Relaxed surfaces of Cu3Sn (Cmcm)

Miller indices refer to the conventional cell with roughly a = 5.5 Å, b = 47.8 Å, c = 4.3 Å. A slab's termination, or an adsorbate's site, needn't be the most stable one. Unless it was free, the lattice is the bulk crystal's, which may come from another functional.

A (010) slab with O added as an adsorbate (Cu60OSn20), relaxed in RPBE with the first 40 atoms held:
81
Lattice="4.3808 5.6018 0 -4.3808 5.6018 0 0 0 37.3917" pbc="T T F"
Sn -1.095 5.602 5.787
Sn 3.286 5.602 5.787
Cu -1.095 2.801 6.257
Cu -1.095 8.403 6.257
Cu 1.095 1.417 6.794
Cu 1.095 4.185 6.794
Cu 1.095 7.019 6.794
Cu 1.095 9.787 6.794
Cu -1.095 4.266 8.343
Cu 3.286 4.266 8.343
Cu -1.095 6.938 8.343
Cu 3.286 6.938 8.343
Cu -3.286 5.602 9.008
Cu 1.095 5.602 9.008
Sn 1.095 2.801 9.263
Sn 1.095 8.403 9.263
Sn -1.095 5.602 10.829
Sn 3.286 5.602 10.829
Cu -1.095 2.801 11.033
Cu -1.095 8.403 11.033
Cu 1.095 1.427 11.737
Cu 1.095 4.174 11.737
Cu 1.095 7.029 11.737
Cu 1.095 9.776 11.737
Cu -1.095 4.221 13.274
Cu 3.286 4.221 13.274
Cu -1.095 6.982 13.274
Cu 3.286 6.982 13.274
Cu -3.286 5.602 13.96
Cu 1.095 5.602 13.96
Sn 1.095 2.801 14.192
Sn 1.095 8.403 14.192
Sn -1.095 5.602 15.752
Sn 3.286 5.602 15.752
Cu -1.095 2.801 15.947
Cu -1.095 8.403 15.947
Cu 1.095 1.473 16.691
Cu 1.095 4.129 16.691
Cu 1.095 7.075 16.691
Cu 1.095 9.73 16.691
Cu -1.095 1.456 18.206
Cu -1.095 4.12 18.197
Cu -1.095 7.083 18.197
Cu -1.095 9.748 18.206
Cu 1.095 2.801 18.948
Cu 1.095 8.403 18.948
Sn -3.271 5.602 19.132
Sn 1.08 5.602 19.132
Sn -1.095 2.808 20.689
Sn -1.095 8.396 20.689
Cu -1.095 5.602 20.946
Cu 3.286 5.602 20.871
Cu -3.285 4.221 21.61
Cu 1.095 4.221 21.61
Cu -3.285 6.982 21.61
Cu 1.095 6.982 21.61
Cu -1.095 1.424 23.113
Cu -1.095 9.779 23.113
Cu -1.095 4.186 23.163
Cu -1.095 7.018 23.163
Cu 1.095 2.801 23.856
Cu 1.095 8.403 23.856
Sn -3.311 5.602 24.06
Sn 1.121 5.602 24.06
Sn -1.095 2.802 25.614
Sn -1.095 8.402 25.614
Cu -1.095 5.602 25.786
Cu 3.286 5.602 25.937
Cu -3.291 4.292 26.563
Cu 1.1 4.292 26.563
Cu -3.291 6.911 26.563
Cu 1.1 6.911 26.563
Cu -1.095 4.126 27.997
Cu -1.095 7.077 27.997
Cu -1.095 1.512 28.076
Cu -1.095 9.692 28.076
Cu 1.095 2.801 28.619
Cu 1.095 8.403 28.619
Sn -3.342 5.602 29.247
Sn 1.151 5.602 29.247
O -1.095 5.602 29.439

A (010) slab with O2H added as an adsorbate (Cu60HO2Sn20), relaxed in RPBE with the first 40 atoms held:
83
Lattice="4.3808 5.6018 0 -4.3808 5.6018 0 0 0 37.3917" pbc="T T F"
Sn -1.095 5.602 5.787
Sn 3.286 5.602 5.787
Cu -1.095 2.801 6.257
Cu -1.095 8.403 6.257
Cu 1.095 1.417 6.794
Cu 1.095 4.185 6.794
Cu 1.095 7.019 6.794
Cu 1.095 9.787 6.794
Cu -1.095 4.266 8.343
Cu 3.286 4.266 8.343
Cu -1.095 6.938 8.343
Cu 3.286 6.938 8.343
Cu -3.286 5.602 9.008
Cu 1.095 5.602 9.008
Sn 1.095 2.801 9.263
Sn 1.095 8.403 9.263
Sn -1.095 5.602 10.829
Sn 3.286 5.602 10.829
Cu -1.095 2.801 11.033
Cu -1.095 8.403 11.033
Cu 1.095 1.427 11.737
Cu 1.095 4.174 11.737
Cu 1.095 7.029 11.737
Cu 1.095 9.776 11.737
Cu -1.095 4.221 13.274
Cu 3.286 4.221 13.274
Cu -1.095 6.982 13.274
Cu 3.286 6.982 13.274
Cu -3.286 5.602 13.96
Cu 1.095 5.602 13.96
Sn 1.095 2.801 14.192
Sn 1.095 8.403 14.192
Sn -1.095 5.602 15.752
Sn 3.286 5.602 15.752
Cu -1.095 2.801 15.947
Cu -1.095 8.403 15.947
Cu 1.095 1.473 16.691
Cu 1.095 4.129 16.691
Cu 1.095 7.075 16.691
Cu 1.095 9.73 16.691
Cu -1.093 1.467 18.201
Cu -1.096 4.134 18.207
Cu -1.097 7.069 18.201
Cu -1.095 9.736 18.207
Cu 1.095 2.803 18.94
Cu 1.095 8.398 18.945
Sn -3.286 5.598 19.122
Sn 1.095 5.603 19.127
Sn -1.093 2.794 20.696
Sn -1.099 8.396 20.696
Cu -1.099 5.591 20.892
Cu 3.288 5.591 20.892
Cu -3.286 4.211 21.597
Cu 1.095 4.236 21.58
Cu -3.287 6.954 21.583
Cu 1.095 6.979 21.598
Cu -1.099 1.407 23.133
Cu -1.105 4.173 23.147
Cu -1.094 7.01 23.13
Cu -1.087 9.777 23.147
Cu 1.094 2.805 23.774
Cu 1.095 8.381 23.839
Sn 1.093 5.582 24.043
Sn -3.285 5.613 24.058
Sn -1.06 2.766 25.616
Sn -1.134 8.366 25.61
Cu -1.094 5.564 25.83
Cu 3.281 5.566 25.824
Cu 1.092 9.761 26.402
Cu 1.093 6.92 26.504
Cu 1.093 4.241 26.587
Cu -3.286 6.918 26.628
Cu -1.094 4.171 28.083
Cu -1.091 6.988 28.06
Cu 3.279 6.981 28.059
Cu -1.1 9.771 28.071
Cu 1.097 8.385 28.597
Cu 1.093 2.815 28.728
Sn -3.286 5.502 29.03
Sn 1.093 5.628 29.091
O 1.027 2.069 30.958
O -3.283 6.192 31.047
H 0.119 2.222 31.287

A (010) slab with O2H added as an adsorbate (Cu60HO2Sn20), relaxed in RPBE with the first 40 atoms held:
83
Lattice="4.3808 5.6018 0 -4.3808 5.6018 0 0 0 37.3917" pbc="T T F"
Sn -1.095 5.602 5.787
Sn 3.286 5.602 5.787
Cu -1.095 2.801 6.257
Cu -1.095 8.403 6.257
Cu 1.095 1.417 6.794
Cu 1.095 4.185 6.794
Cu 1.095 7.019 6.794
Cu 1.095 9.787 6.794
Cu -1.095 4.266 8.343
Cu 3.286 4.266 8.343
Cu -1.095 6.938 8.343
Cu 3.286 6.938 8.343
Cu -3.286 5.602 9.008
Cu 1.095 5.602 9.008
Sn 1.095 2.801 9.263
Sn 1.095 8.403 9.263
Sn -1.095 5.602 10.829
Sn 3.286 5.602 10.829
Cu -1.095 2.801 11.033
Cu -1.095 8.403 11.033
Cu 1.095 1.427 11.737
Cu 1.095 4.174 11.737
Cu 1.095 7.029 11.737
Cu 1.095 9.776 11.737
Cu -1.095 4.221 13.274
Cu 3.286 4.221 13.274
Cu -1.095 6.982 13.274
Cu 3.286 6.982 13.274
Cu -3.286 5.602 13.96
Cu 1.095 5.602 13.96
Sn 1.095 2.801 14.192
Sn 1.095 8.403 14.192
Sn -1.095 5.602 15.752
Sn 3.286 5.602 15.752
Cu -1.095 2.801 15.947
Cu -1.095 8.403 15.947
Cu 1.095 1.473 16.691
Cu 1.095 4.129 16.691
Cu 1.095 7.075 16.691
Cu 1.095 9.73 16.691
Cu -1.094 1.47 18.206
Cu -1.094 4.136 18.202
Cu -1.095 7.075 18.201
Cu -1.095 9.736 18.198
Cu 1.094 2.804 18.943
Cu 1.097 8.406 18.942
Sn -3.284 5.604 19.138
Sn 1.095 5.606 19.138
Sn -1.093 2.811 20.689
Sn -1.096 8.413 20.683
Cu -1.094 5.609 20.926
Cu 3.287 5.617 20.924
Cu -3.284 4.229 21.612
Cu 1.095 4.236 21.611
Cu -3.286 6.988 21.608
Cu 1.097 6.995 21.611
Cu -1.095 7.048 23.14
Cu -1.096 9.788 23.141
Cu -1.092 1.439 23.158
Cu -1.091 4.183 23.153
Cu 1.096 2.813 23.851
Cu 1.097 8.415 23.866
Sn -3.28 5.604 24.046
Sn 1.096 5.624 24.049
Sn -1.079 2.819 25.613
Sn -1.101 8.419 25.617
Cu -1.086 5.617 25.843
Cu 3.293 5.617 25.834
Cu 1.103 4.314 26.507
Cu -3.276 6.927 26.499
Cu -3.275 4.232 26.558
Cu 1.11 7.013 26.559
Cu -1.057 4.299 28.034
Cu 3.331 6.927 28.025
Cu 3.296 4.251 28.068
Cu -1.082 6.99 28.068
Cu 1.222 2.817 28.548
Cu 0.903 8.426 28.758
Sn -3.27 5.642 29.083
Sn 1.098 5.597 29.083
O -1.505 2.814 29.435
O -0.862 2.939 30.837
H -1.215 2.12 31.239
